Relaxed structures from a DFT study of Ru substituting for Ni at the (110) twin boundary in MnP-type NiSi

They can include metastable forms and reference structures, such as a clean host or a free molecule. Learned potentials proposed many of the starting structures, and made any amorphous part.

A slab (Ni71RuSi72), relaxed in r2SCAN with the first 24 atoms held:
144
Lattice="5.5689 6.1081 0 -5.5689 6.1081 0 0 0 37.12" pbc="T T F"
Si -1.821 2.359 17.306
Si -1.821 8.467 17.306
Ni 0.339 1.717 17.931
Ni -2.386 4.613 17.909
Ni 3.183 4.613 17.909
Ni 0.339 7.825 17.931
Si 1.032 3.9 18.268
Si 1.032 10.008 18.268
Si -3.737 6.305 18.835
Si 1.832 6.305 18.835
Ni -0.304 5.476 19.248
Ni -3.089 8.527 19.225
Ni 2.48 8.527 19.225
Ni -0.304 11.584 19.248
Si -0.96 3.261 19.644
Si -0.96 9.369 19.644
Si -1.754 6.962 20.218
Si 3.815 6.962 20.218
Ni -2.452 4.786 20.535
Ni 3.117 4.786 20.535
Ni 0.395 1.574 20.56
Ni 0.395 7.682 20.56
Si -4.607 5.432 21.175
Si 0.962 5.431 21.175
Si -1.676 5.707 6.49
Si 3.893 5.707 6.49
Ni 0.269 0.658 6.887
Ni -2.465 3.619 6.942
Ni 3.105 3.619 6.942
Ni 0.269 6.766 6.887
Si 0.974 2.775 7.088
Si 0.974 8.883 7.088
Si -3.852 5.211 7.542
Si 1.717 5.211 7.542
Ni -3.095 7.348 8.02
Ni 2.474 7.349 8.02
Ni -0.345 4.441 8.07
Ni -0.345 10.549 8.071
Si -0.964 6.733 8.691
Si 4.604 6.733 8.69
Si -1.858 2.962 8.977
Si -1.858 9.07 8.978
Ni 0.363 2.294 9.463
Ni -2.45 5.237 9.475
Ni 3.119 5.237 9.476
Ni 0.363 8.402 9.463
Si 0.936 4.529 9.973
Si 0.936 10.638 9.973
Si -3.679 6.987 10.335
Si 1.89 6.987 10.335
Ni 2.451 3.124 10.918
Ni -0.33 6.235 10.872
Ni 5.239 6.236 10.871
Ni 2.452 9.232 10.917
Si -0.924 2.389 11.378
Si -0.924 8.497 11.378
Si -1.856 4.839 11.763
Si 3.713 4.839 11.763
Ni 0.349 10.207 12.25
Ni 0.349 4.099 12.251
Ni -2.436 7.09 12.316
Ni 3.133 7.09 12.316
Si -4.626 6.365 12.769
Si 0.943 6.366 12.77
Si 1.858 2.693 13.176
Si 1.858 8.801 13.176
Ni -0.328 1.97 13.664
Ni -3.114 4.954 13.697
Ni 2.455 4.954 13.698
Ni -0.328 8.079 13.665
Si -0.922 10.337 14.15
Si -0.922 4.229 14.151
Si -1.834 6.654 14.596
Si 3.735 6.654 14.596
Ni -5.214 5.934 15.036
Ni 0.354 5.934 15.037
Ni -2.429 2.808 15.074
Ni -2.43 8.917 15.074
Si 0.942 2.054 15.608
Si 0.942 8.162 15.608
Si -3.676 4.531 15.966
Si 1.893 4.531 15.966
Ni -0.318 3.79 16.38
Ni -0.318 9.898 16.378
Ni -3.121 6.758 16.513
Ni 2.449 6.759 16.512
Si -0.886 6.075 16.999
Si 4.684 6.075 16.999
Si 1.901 3.035 21.476
Si 1.89 9.147 21.462
Ni -0.35 9.836 21.95
Ni -0.334 3.72 21.972
Ni -3.102 6.86 22.114
Ni 2.46 6.864 22.098
Si -0.892 1.49 22.501
Si -0.894 7.606 22.511
Si -1.839 5.127 22.868
Si 3.719 5.131 22.874
Ni -2.437 2.897 23.418
Ni -5.209 5.889 23.399
Ni 0.347 5.881 23.413
Ni -2.43 9.015 23.439
Si 0.973 3.635 23.883
Si 0.942 9.733 23.853
Si 1.838 7.314 24.319
Si -3.685 7.309 24.363
Ni -0.312 1.942 24.743
Ni -3.12 5.053 24.788
Ni 2.455 5.064 24.83
Ni -0.35 8.046 24.764
Si 4.616 5.791 25.274
Si -0.921 5.818 25.351
Si -1.808 3.367 25.634
Si -1.882 9.433 25.733
Ni 0.387 4.121 26.148
Ni 0.308 10.168 26.101
Ni 3.126 7.229 26.185
Ni -2.428 7.189 26.31
Si 0.925 1.868 26.707
Si 0.927 7.912 26.686
Si -3.84 5.524 27.016
Si 1.931 5.493 27.206
Ni 5.176 6.256 27.494
Ni 2.435 9.404 27.474
Ni -0.262 6.194 27.646
Ni 2.472 3.211 27.674
Si -1.004 3.984 27.975
Si -0.837 10.083 28.112
Si 3.652 7.651 28.492
Si -1.683 7.685 28.608
Ni -2.483 5.564 28.735
Ni 0.212 2.29 28.897
Ni 0.481 8.398 28.89
Ru 3.193 5.345 29.225
Si -4.67 6.164 29.456
Si 0.983 6.24 29.663
Si -3.435 3.864 29.832
Si 1.492 3.826 29.952
Ni -0.579 4.699 30.038
Ni -3.299 7.812 30.08
Ni 2.41 7.808 30.317
Ni 0.01 10.431 30.265
Si -1.258 2.724 30.718
Si -1.838 9.362 30.653

A slab (Ni71RuSi72), relaxed in r2SCAN with the first 24 atoms held:
144
Lattice="5.5689 6.1081 0 -5.5689 6.1081 0 0 0 37.12" pbc="T T F"
Si -1.821 2.359 17.306
Si -1.821 8.467 17.306
Ni 0.339 1.717 17.931
Ni -2.386 4.613 17.909
Ni 3.183 4.613 17.909
Ni 0.339 7.825 17.931
Si 1.032 3.9 18.268
Si 1.032 10.008 18.268
Si -3.737 6.305 18.835
Si 1.832 6.305 18.835
Ni -0.304 5.476 19.248
Ni -3.089 8.527 19.225
Ni 2.48 8.527 19.225
Ni -0.304 11.584 19.248
Si -0.96 3.261 19.644
Si -0.96 9.369 19.644
Si -1.754 6.962 20.218
Si 3.815 6.962 20.218
Ni -2.452 4.786 20.535
Ni 3.117 4.786 20.535
Ni 0.395 1.574 20.56
Ni 0.395 7.682 20.56
Si -4.607 5.432 21.175
Si 0.962 5.431 21.175
Si 3.944 5.76 6.442
Si -1.731 5.749 6.489
Ni 0.241 6.776 6.839
Ni 0.267 0.737 6.949
Ni -2.521 3.643 6.928
Ni 3.168 3.667 6.91
Si 1.063 2.83 7.071
Si 0.917 8.907 7.08
Si -3.883 5.246 7.528
Si 1.735 5.248 7.468
Ni -0.353 4.493 7.989
Ni -3.021 7.349 7.963
Ni 2.408 7.378 8.006
Ni -0.361 10.576 8.094
Si -0.933 6.732 8.686
Si 4.515 6.731 8.683
Si -1.897 2.983 8.957
Si -1.875 9.078 8.976
Ru 0.374 2.295 9.401
Ni -2.445 5.238 9.461
Ni 3.086 5.242 9.469
Ni 0.353 8.423 9.48
Si 0.923 4.567 9.943
Si 0.94 10.651 9.973
Si 1.889 7.007 10.332
Si -3.643 6.972 10.355
Ni 2.478 3.163 10.934
Ni 5.244 6.229 10.88
Ni -0.332 6.254 10.875
Ni 2.437 9.246 10.928
Si -0.94 2.409 11.377
Si -0.931 8.519 11.388
Si -1.858 4.85 11.76
Si 3.718 4.863 11.766
Ni 0.35 4.114 12.242
Ni -2.429 7.096 12.331
Ni 3.124 7.111 12.318
Ni 0.354 10.228 12.253
Si -4.623 6.376 12.779
Si 0.94 6.375 12.772
Si 1.855 2.7 13.171
Si 1.848 8.813 13.183
Ni -0.331 1.98 13.665
Ni -3.113 4.96 13.703
Ni 2.455 4.962 13.694
Ni -0.332 8.087 13.671
Si -0.921 4.232 14.146
Si -0.927 10.345 14.151
Si -1.832 6.656 14.604
Si 3.735 6.659 14.592
Ni -5.213 5.935 15.04
Ni 0.354 5.935 15.036
Ni -2.43 2.811 15.075
Ni -2.432 8.917 15.074
Si 0.943 2.055 15.606
Si 0.942 8.163 15.611
Si -3.677 4.532 15.967
Si 1.893 4.532 15.963
Ni -0.318 3.79 16.379
Ni -0.319 9.898 16.38
Ni -3.122 6.761 16.518
Ni 2.449 6.758 16.513
Si -0.885 6.075 16.999
Si 4.683 6.075 17
Si 1.897 3.034 21.468
Si 1.897 9.143 21.468
Ni -0.342 3.724 21.957
Ni -0.342 9.832 21.957
Ni -3.105 6.861 22.113
Ni 2.463 6.86 22.112
Si -0.892 1.495 22.507
Si -0.892 7.604 22.507
Si -1.838 5.13 22.864
Si 3.731 5.13 22.864
Ni -2.436 2.902 23.431
Ni -5.216 5.884 23.408
Ni 0.353 5.884 23.407
Ni -2.435 9.01 23.431
Si 0.954 3.629 23.864
Si 0.954 9.737 23.864
Si -3.719 7.317 24.341
Si 1.85 7.316 24.341
Ni -0.333 1.937 24.758
Ni -3.113 5.063 24.791
Ni 2.456 5.064 24.791
Ni -0.333 8.045 24.758
Si -0.927 5.8 25.323
Si 4.642 5.801 25.324
Si -1.86 3.341 25.685
Si -1.86 9.45 25.685
Ni 0.35 4.078 26.117
Ni 0.35 10.186 26.117
Ni -2.436 7.201 26.231
Ni 3.133 7.201 26.232
Si 0.909 1.819 26.721
Si 0.909 7.927 26.721
Si -3.727 5.489 27.082
Si 1.841 5.489 27.081
Ni 2.439 3.241 27.599
Ni -0.317 6.193 27.612
Ni 5.253 6.193 27.612
Ni 2.439 9.349 27.6
Si -0.971 3.978 27.994
Si -0.971 10.086 27.994
Si -1.796 7.63 28.521
Si 3.774 7.631 28.521
Ni 0.311 2.351 28.91
Ni -2.43 5.447 28.912
Ni 3.139 5.448 28.911
Ni 0.31 8.459 28.911
Si -4.502 6.298 29.512
Si 1.067 6.298 29.512
Si 1.751 3.907 29.875
Si 1.748 10.016 29.875
Ni -0.297 4.688 30.008
Ni -0.299 10.797 30.008
Ni -3.199 7.907 30.161
Ni 2.369 7.908 30.16
Si -1.512 3.05 30.624
Si -1.509 9.154 30.624

A slab (Ni71RuSi72), relaxed in r2SCAN with the first 24 atoms held:
144
Lattice="5.5689 6.1081 0 -5.5689 6.1081 0 0 0 37.12" pbc="T T F"
Si -1.821 2.359 17.306
Si -1.821 8.467 17.306
Ni 0.339 1.717 17.931
Ni -2.386 4.613 17.909
Ni 3.183 4.613 17.909
Ni 0.339 7.825 17.931
Si 1.032 3.9 18.268
Si 1.032 10.008 18.268
Si -3.737 6.305 18.835
Si 1.832 6.305 18.835
Ni -0.304 5.476 19.248
Ni -3.089 8.527 19.225
Ni 2.48 8.527 19.225
Ni -0.304 11.584 19.248
Si -0.96 3.261 19.644
Si -0.96 9.369 19.644
Si -1.754 6.962 20.218
Si 3.815 6.962 20.218
Ni -2.452 4.786 20.535
Ni 3.117 4.786 20.535
Ni 0.395 1.574 20.56
Ni 0.395 7.682 20.56
Si -4.607 5.432 21.175
Si 0.962 5.431 21.175
Si -1.687 5.704 6.452
Si 3.859 5.72 6.575
Ni 0.286 0.649 6.827
Ni -2.448 3.599 6.885
Ni 3.083 3.618 6.945
Ni 0.236 6.786 6.863
Si 1 8.883 7.046
Si 0.948 2.776 7.098
Si -3.827 5.205 7.517
Si 1.656 5.209 7.5
Ni 2.494 7.388 7.938
Ni -3.096 7.346 8.008
Ni -0.282 10.512 7.997
Ni -0.395 4.453 8.057
Si -0.96 6.721 8.691
Si 4.677 6.805 8.661
Si -1.885 2.985 8.96
Si -1.834 9.047 8.964
Ru 3.138 5.242 9.393
Ni 0.364 2.349 9.491
Ni -2.465 5.252 9.481
Ni 0.366 8.402 9.458
Si 0.917 4.565 9.959
Si 0.906 10.655 9.955
Si -3.685 7.003 10.337
Si 1.879 6.997 10.347
Ni 2.452 3.11 10.932
Ni -0.35 6.249 10.881
Ni 5.272 6.278 10.895
Ni 2.44 9.243 10.903
Si -0.94 2.408 11.385
Si -0.915 8.506 11.383
Si 3.719 4.86 11.742
Si -1.877 4.852 11.765
Ni 0.333 4.109 12.244
Ni 0.352 10.216 12.25
Ni -2.434 7.109 12.319
Ni 3.134 7.112 12.336
Si -4.622 6.379 12.782
Si 0.938 6.375 12.769
Si 1.851 2.706 13.173
Si 1.853 8.813 13.173
Ni -0.329 1.981 13.674
Ni -3.121 4.964 13.706
Ni 2.455 4.958 13.683
Ni -0.328 8.086 13.675
Si -0.929 4.236 14.148
Si -0.926 10.345 14.141
Si -1.835 6.661 14.597
Si 3.732 6.654 14.6
Ni -5.218 5.935 15.043
Ni 0.352 5.936 15.036
Ni -2.431 2.805 15.071
Ni -2.428 8.92 15.074
Si 0.946 2.057 15.607
Si 0.943 8.162 15.611
Si -3.676 4.53 15.966
Si 1.894 4.535 15.959
Ni -0.318 3.789 16.377
Ni -0.318 9.898 16.378
Ni -3.122 6.759 16.515
Ni 2.446 6.759 16.52
Si -0.885 6.075 16.998
Si 4.682 6.076 17.002
Si 1.898 3.034 21.468
Si 1.897 9.142 21.468
Ni -0.342 3.723 21.957
Ni -0.342 9.832 21.956
Ni -3.105 6.86 22.112
Ni 2.464 6.86 22.113
Si -0.892 1.494 22.507
Si -0.891 7.603 22.507
Si -1.838 5.129 22.864
Si 3.731 5.129 22.864
Ni -2.435 2.901 23.431
Ni -5.216 5.883 23.408
Ni 0.353 5.883 23.407
Ni -2.435 9.009 23.431
Si 0.954 3.628 23.864
Si 0.954 9.736 23.864
Si -3.718 7.315 24.341
Si 1.851 7.315 24.342
Ni -0.332 1.936 24.758
Ni -3.113 5.061 24.792
Ni 2.457 5.062 24.791
Ni -0.332 8.044 24.758
Si -0.926 5.798 25.324
Si 4.643 5.799 25.324
Si -1.86 3.339 25.686
Si -1.86 9.448 25.685
Ni 0.35 4.076 26.117
Ni 0.35 10.184 26.117
Ni -2.436 7.199 26.231
Ni 3.134 7.199 26.232
Si 0.909 1.816 26.722
Si 0.909 7.925 26.722
Si -3.726 5.487 27.082
Si 1.842 5.487 27.081
Ni 2.44 3.238 27.599
Ni -0.316 6.191 27.612
Ni 5.254 6.191 27.612
Ni 2.44 9.346 27.601
Si -0.97 3.975 27.995
Si -0.971 10.083 27.994
Si -1.796 7.627 28.521
Si 3.775 7.628 28.522
Ni 0.312 2.349 28.911
Ni -2.43 5.444 28.913
Ni 3.139 5.446 28.911
Ni 0.31 8.457 28.911
Si -4.501 6.296 29.513
Si 1.068 6.296 29.512
Si 1.752 3.905 29.875
Si 1.748 10.013 29.876
Ni -0.295 4.685 30.009
Ni -0.298 10.795 30.009
Ni -3.198 7.905 30.162
Ni 2.37 7.905 30.16
Si -1.514 3.049 30.623
Si -1.509 9.152 30.623

A slab (Ni71RuSi72), relaxed in r2SCAN with the first 24 atoms held:
144
Lattice="5.5689 6.1081 0 -5.5689 6.1081 0 0 0 37.12" pbc="T T F"
Si -1.821 2.359 17.306
Si -1.821 8.467 17.306
Ni 0.339 1.717 17.931
Ni -2.386 4.613 17.909
Ni 3.183 4.613 17.909
Ni 0.339 7.825 17.931
Si 1.032 3.9 18.268
Si 1.032 10.008 18.268
Si -3.737 6.305 18.835
Si 1.832 6.305 18.835
Ni -0.304 5.476 19.248
Ni -3.089 8.527 19.225
Ni 2.48 8.527 19.225
Ni -0.304 11.584 19.248
Si -0.96 3.261 19.644
Si -0.96 9.369 19.644
Si -1.754 6.962 20.218
Si 3.815 6.962 20.218
Ni -2.452 4.786 20.535
Ni 3.117 4.786 20.535
Ni 0.395 1.574 20.56
Ni 0.395 7.682 20.56
Si -4.607 5.432 21.175
Si 0.962 5.431 21.175
Si -1.591 5.673 6.427
Si 3.814 5.753 6.479
Ni 0.264 0.675 6.79
Ni -2.334 3.576 6.908
Ni 2.97 3.605 6.881
Ni 0.284 6.794 6.931
Si 1.097 8.888 7.048
Si 0.862 2.788 7.093
Si -3.758 5.222 7.448
Si 1.689 5.207 7.586
Ni 2.515 7.337 7.992
Ni -3.13 7.359 8.01
Ru -0.314 10.542 7.964
Ni -0.359 4.468 8.155
Si -1.014 6.728 8.688
Si 4.66 6.736 8.657
Si -1.894 9.074 8.938
Si -1.87 2.959 8.998
Ni 0.351 8.365 9.433
Ni 0.352 2.317 9.5
Ni -2.458 5.238 9.511
Ni 3.118 5.271 9.504
Si 0.962 4.551 10.008
Si 0.926 10.647 9.956
Si -3.684 6.993 10.336
Si 1.889 7.003 10.338
Ni 2.46 3.12 10.926
Ni -0.335 6.251 10.87
Ni 5.239 6.261 10.883
Ni 2.439 9.244 10.919
Si -0.938 2.403 11.397
Si -0.916 8.503 11.362
Si -1.855 4.848 11.771
Si 3.721 4.846 11.761
Ni 0.35 10.216 12.241
Ni 0.352 4.103 12.263
Ni -2.433 7.098 12.317
Ni 3.128 7.097 12.323
Si -4.623 6.369 12.773
Si 0.942 6.37 12.77
Si 1.86 2.693 13.181
Si 1.849 8.807 13.172
Ni -0.327 1.969 13.669
Ni -3.116 4.959 13.702
Ni 2.457 4.954 13.696
Ni -0.332 8.081 13.664
Si -0.919 10.341 14.146
Si -0.926 4.229 14.155
Si -1.835 6.658 14.596
Si 3.735 6.652 14.599
Ni -5.214 5.937 15.042
Ni 0.353 5.933 15.037
Ni -2.433 2.805 15.072
Ni -2.428 8.92 15.076
Si 0.943 2.055 15.61
Si 0.939 8.161 15.605
Si -3.676 4.53 15.966
Si 1.893 4.533 15.964
Ni -0.318 3.79 16.381
Ni -0.318 9.898 16.379
Ni -3.12 6.758 16.515
Ni 2.447 6.76 16.515
Si -0.886 6.076 16.999
Si 4.682 6.076 17.002
Si 1.897 3.035 21.468
Si 1.897 9.143 21.468
Ni -0.342 3.723 21.957
Ni -0.342 9.832 21.956
Ni -3.105 6.86 22.112
Ni 2.463 6.86 22.112
Si -0.892 1.495 22.506
Si -0.891 7.603 22.507
Si -1.839 5.129 22.864
Si 3.731 5.129 22.864
Ni -2.436 2.901 23.431
Ni -5.216 5.883 23.407
Ni 0.353 5.883 23.407
Ni -2.436 9.009 23.431
Si 0.953 3.627 23.864
Si 0.953 9.735 23.863
Si -3.719 7.315 24.341
Si 1.85 7.315 24.341
Ni -0.333 1.935 24.758
Ni -3.113 5.061 24.792
Ni 2.456 5.061 24.791
Ni -0.333 8.043 24.758
Si -0.927 5.798 25.323
Si 4.642 5.798 25.323
Si -1.86 3.339 25.686
Si -1.861 9.447 25.685
Ni 0.35 4.075 26.117
Ni 0.349 10.184 26.116
Ni -2.436 7.198 26.231
Ni 3.133 7.198 26.231
Si 0.908 1.815 26.721
Si 0.908 7.924 26.721
Si -3.727 5.485 27.082
Si 1.842 5.486 27.081
Ni 2.439 3.237 27.6
Ni -0.317 6.19 27.611
Ni 5.253 6.19 27.612
Ni 2.439 9.345 27.6
Si -0.971 3.974 27.994
Si -0.971 10.082 27.993
Si -1.796 7.626 28.521
Si 3.773 7.626 28.521
Ni 0.311 2.347 28.911
Ni -2.43 5.443 28.913
Ni 3.138 5.443 28.912
Ni 0.31 8.455 28.91
Si -4.502 6.294 29.512
Si 1.067 6.295 29.512
Si 1.75 3.903 29.876
Si 1.748 10.012 29.875
Ni -0.297 4.685 30.009
Ni -0.299 10.792 30.008
Ni -3.2 7.903 30.162
Ni 2.369 7.904 30.161
Si -1.513 3.047 30.623
Si -1.51 9.151 30.624

A slab (Ni71RuSi72), relaxed in r2SCAN with the first 24 atoms held:
144
Lattice="5.5689 6.1081 0 -5.5689 6.1081 0 0 0 37.12" pbc="T T F"
Si -1.821 2.359 17.306
Si -1.821 8.467 17.306
Ni 0.339 1.717 17.931
Ni -2.386 4.613 17.909
Ni 3.183 4.613 17.909
Ni 0.339 7.825 17.931
Si 1.032 3.9 18.268
Si 1.032 10.008 18.268
Si -3.737 6.305 18.835
Si 1.832 6.305 18.835
Ni -0.304 5.476 19.248
Ni -3.089 8.527 19.225
Ni 2.48 8.527 19.225
Ni -0.304 11.584 19.248
Si -0.96 3.261 19.644
Si -0.96 9.369 19.644
Si -1.754 6.962 20.218
Si 3.815 6.962 20.218
Ni -2.452 4.786 20.535
Ni 3.117 4.786 20.535
Ni 0.395 1.574 20.56
Ni 0.395 7.682 20.56
Si -4.607 5.432 21.175
Si 0.962 5.431 21.175
Si -1.728 5.727 6.528
Si 3.801 5.739 6.494
Ni 0.175 0.641 6.81
Ni -2.479 3.609 6.932
Ni 3.056 3.672 6.942
Ni 0.234 6.783 6.874
Si 0.908 2.791 7.073
Si 0.956 8.897 7.077
Si -3.903 5.187 7.504
Si 1.672 5.24 7.553
Ru -3.091 7.362 7.984
Ni 2.452 7.369 8.031
Ni -0.371 4.458 8.06
Ni -0.373 10.565 8.055
Si -0.926 6.724 8.731
Si 4.607 6.753 8.677
Si -1.867 2.968 8.979
Si -1.824 9.1 8.99
Ni 0.335 2.328 9.486
Ni -2.461 5.198 9.487
Ni 3.104 5.261 9.469
Ni 0.382 8.424 9.484
Si 0.923 4.549 9.971
Si 0.921 10.65 9.973
Si -3.685 6.991 10.292
Si 1.893 7.001 10.354
Ni 2.448 3.141 10.918
Ni -0.319 6.249 10.899
Ni 5.231 6.242 10.867
Ni 2.449 9.248 10.922
Si -0.931 2.396 11.391
Si -0.926 8.51 11.38
Si -1.854 4.848 11.763
Si 3.711 4.848 11.755
Ni 0.347 4.102 12.254
Ni -2.445 7.092 12.292
Ni 3.138 7.098 12.328
Ni 0.346 10.217 12.258
Si -4.629 6.375 12.761
Si 0.952 6.371 12.783
Si 1.859 2.689 13.174
Si 1.856 8.808 13.177
Ni -0.327 1.974 13.672
Ni 2.456 4.948 13.692
Ni -3.121 4.96 13.693
Ni -0.33 8.082 13.663
Si -0.929 4.235 14.149
Si -0.924 10.339 14.154
Si -1.84 6.66 14.587
Si 3.732 6.653 14.598
Ni -5.216 5.935 15.037
Ni 0.352 5.935 15.038
Ni -2.431 2.809 15.076
Ni -2.43 8.918 15.077
Si 0.945 2.056 15.609
Si 0.94 8.162 15.608
Si -3.677 4.532 15.964
Si 1.893 4.533 15.965
Ni -0.318 3.791 16.378
Ni -0.319 9.899 16.383
Ni -3.121 6.758 16.514
Ni 2.446 6.76 16.517
Si -0.887 6.077 16.998
Si 4.682 6.076 17
Si 1.897 3.034 21.467
Si 1.897 9.143 21.468
Ni -0.342 3.723 21.956
Ni -0.342 9.832 21.957
Ni -3.105 6.86 22.112
Ni 2.463 6.86 22.112
Si -0.892 1.495 22.507
Si -0.892 7.603 22.507
Si -1.838 5.129 22.864
Si 3.731 5.13 22.864
Ni -2.436 2.901 23.431
Ni -5.216 5.883 23.408
Ni 0.353 5.883 23.407
Ni -2.436 9.01 23.431
Si 0.953 3.628 23.864
Si 0.954 9.736 23.864
Si -3.719 7.315 24.341
Si 1.851 7.315 24.341
Ni -0.333 1.936 24.758
Ni -3.113 5.062 24.792
Ni 2.456 5.062 24.791
Ni -0.333 8.044 24.758
Si -0.927 5.799 25.323
Si 4.643 5.799 25.324
Si -1.861 3.339 25.686
Si -1.86 9.448 25.685
Ni 0.349 4.076 26.116
Ni 0.35 10.185 26.117
Ni -2.436 7.199 26.231
Ni 3.133 7.199 26.232
Si 0.909 1.816 26.721
Si 0.908 7.925 26.721
Si -3.726 5.487 27.082
Si 1.841 5.487 27.08
Ni 2.439 3.239 27.599
Ni -0.317 6.191 27.611
Ni 5.254 6.191 27.612
Ni 2.439 9.346 27.601
Si -0.97 3.975 27.994
Si -0.971 10.084 27.993
Si -1.797 7.627 28.52
Si 3.775 7.629 28.521
Ni 0.312 2.349 28.91
Ni -2.43 5.444 28.914
Ni 3.139 5.447 28.909
Ni 0.31 8.457 28.911
Si -4.501 6.296 29.513
Si 1.067 6.296 29.511
Si 1.753 3.905 29.875
Si 1.747 10.013 29.876
Ni -0.295 4.684 30.009
Ni -0.3 10.795 30.008
Ni -3.198 7.905 30.162
Ni 2.369 7.905 30.159
Si -1.515 3.05 30.623
Si -1.507 9.15 30.623

A slab (Ni71RuSi72), relaxed in r2SCAN with the first 24 atoms held:
144
Lattice="5.5689 6.1081 0 -5.5689 6.1081 0 0 0 37.12" pbc="T T F"
Si -1.821 2.359 17.306
Si -1.821 8.467 17.306
Ni 0.339 1.717 17.931
Ni -2.386 4.613 17.909
Ni 3.183 4.613 17.909
Ni 0.339 7.825 17.931
Si 1.032 3.9 18.268
Si 1.032 10.008 18.268
Si -3.737 6.305 18.835
Si 1.832 6.305 18.835
Ni -0.304 5.476 19.248
Ni -3.089 8.527 19.225
Ni 2.48 8.527 19.225
Ni -0.304 11.584 19.248
Si -0.96 3.261 19.644
Si -0.96 9.369 19.644
Si -1.754 6.962 20.218
Si 3.815 6.962 20.218
Ni -2.452 4.786 20.535
Ni 3.117 4.786 20.535
Ni 0.395 1.574 20.56
Ni 0.395 7.682 20.56
Si -4.607 5.432 21.175
Si 0.962 5.431 21.175
Si 3.87 5.526 6.303
Si -1.638 5.73 6.522
Ru 0.182 0.669 6.691
Ni 3.077 3.548 6.936
Ni 0.304 6.787 6.924
Ni -2.434 3.648 6.964
Si 0.938 2.816 7.128
Si 1.015 8.899 7.123
Si -3.878 5.254 7.443
Si 1.761 5.218 7.562
Ni 2.493 7.368 8.044
Ni -0.327 4.47 8.102
Ni -3.094 7.373 8.057
Ni -0.358 10.508 8.06
Si 4.633 6.731 8.629
Si -0.977 6.759 8.701
Si -1.842 2.969 8.998
Si -1.866 9.089 9.001
Ni -2.47 5.239 9.444
Ni 0.359 2.319 9.509
Ni 3.137 5.261 9.5
Ni 0.358 8.416 9.476
Si 0.962 4.55 9.989
Si 0.93 10.646 9.95
Si -3.676 6.991 10.342
Si 1.895 7.004 10.335
Ni 5.244 6.246 10.85
Ni 2.46 3.134 10.94
Ni -0.326 6.246 10.871
Ni 2.445 9.251 10.918
Si -0.934 2.394 11.388
Si -0.92 8.502 11.393
Si -1.86 4.856 11.745
Si 3.728 4.85 11.769
Ni 0.347 4.101 12.249
Ni 0.355 10.217 12.248
Ni -2.438 7.097 12.325
Ni 3.133 7.094 12.315
Si -4.63 6.369 12.763
Si 0.941 6.369 12.772
Si 1.851 2.694 13.183
Si 1.856 8.803 13.176
Ni -0.33 1.973 13.667
Ni -3.114 4.956 13.689
Ni 2.456 4.956 13.696
Ni -0.328 8.081 13.674
Si -0.925 4.233 14.146
Si -0.92 10.34 14.149
Si -1.837 6.653 14.599
Si 3.734 6.655 14.596
Ni -5.215 5.936 15.037
Ni 0.352 5.935 15.037
Ni -2.429 2.81 15.074
Ni -2.43 8.918 15.075
Si 0.941 2.055 15.611
Si 0.945 8.163 15.611
Si -3.675 4.533 15.962
Si 1.892 4.532 15.965
Ni -0.319 3.791 16.379
Ni -0.317 9.898 16.378
Ni -3.122 6.758 16.516
Ni 2.449 6.758 16.514
Si -0.887 6.076 17
Si 4.684 6.075 17
Si 1.897 3.034 21.468
Si 1.897 9.143 21.468
Ni -0.342 3.723 21.957
Ni -0.342 9.832 21.957
Ni -3.105 6.86 22.112
Ni 2.463 6.86 22.112
Si -0.892 1.495 22.507
Si -0.891 7.603 22.507
Si -1.838 5.129 22.864
Si 3.731 5.13 22.864
Ni -2.435 2.901 23.431
Ni -5.216 5.883 23.408
Ni 0.353 5.883 23.408
Ni -2.435 9.01 23.431
Si 0.954 3.628 23.864
Si 0.954 9.736 23.864
Si -3.719 7.315 24.341
Si 1.851 7.315 24.341
Ni -0.333 1.936 24.758
Ni -3.113 5.062 24.791
Ni 2.456 5.062 24.792
Ni -0.333 8.044 24.758
Si -0.926 5.799 25.323
Si 4.642 5.799 25.323
Si -1.86 3.34 25.685
Si -1.86 9.448 25.685
Ni 0.35 4.076 26.117
Ni 0.35 10.185 26.117
Ni -2.436 7.199 26.231
Ni 3.133 7.199 26.231
Si 0.909 1.817 26.721
Si 0.909 7.925 26.722
Si -3.727 5.487 27.081
Si 1.842 5.487 27.081
Ni 2.44 3.239 27.599
Ni -0.316 6.191 27.612
Ni 5.253 6.191 27.612
Ni 2.439 9.347 27.6
Si -0.971 3.975 27.994
Si -0.971 10.084 27.994
Si -1.795 7.628 28.521
Si 3.774 7.628 28.521
Ni 0.311 2.349 28.911
Ni -2.43 5.445 28.912
Ni 3.139 5.445 28.912
Ni 0.311 8.457 28.911
Si -4.501 6.296 29.512
Si 1.068 6.296 29.512
Si 1.75 3.905 29.875
Si 1.749 10.014 29.875
Ni -0.297 4.686 30.008
Ni -0.297 10.795 30.008
Ni -3.199 7.905 30.16
Ni 2.37 7.906 30.16
Si -1.512 3.048 30.623
Si -1.511 9.155 30.623
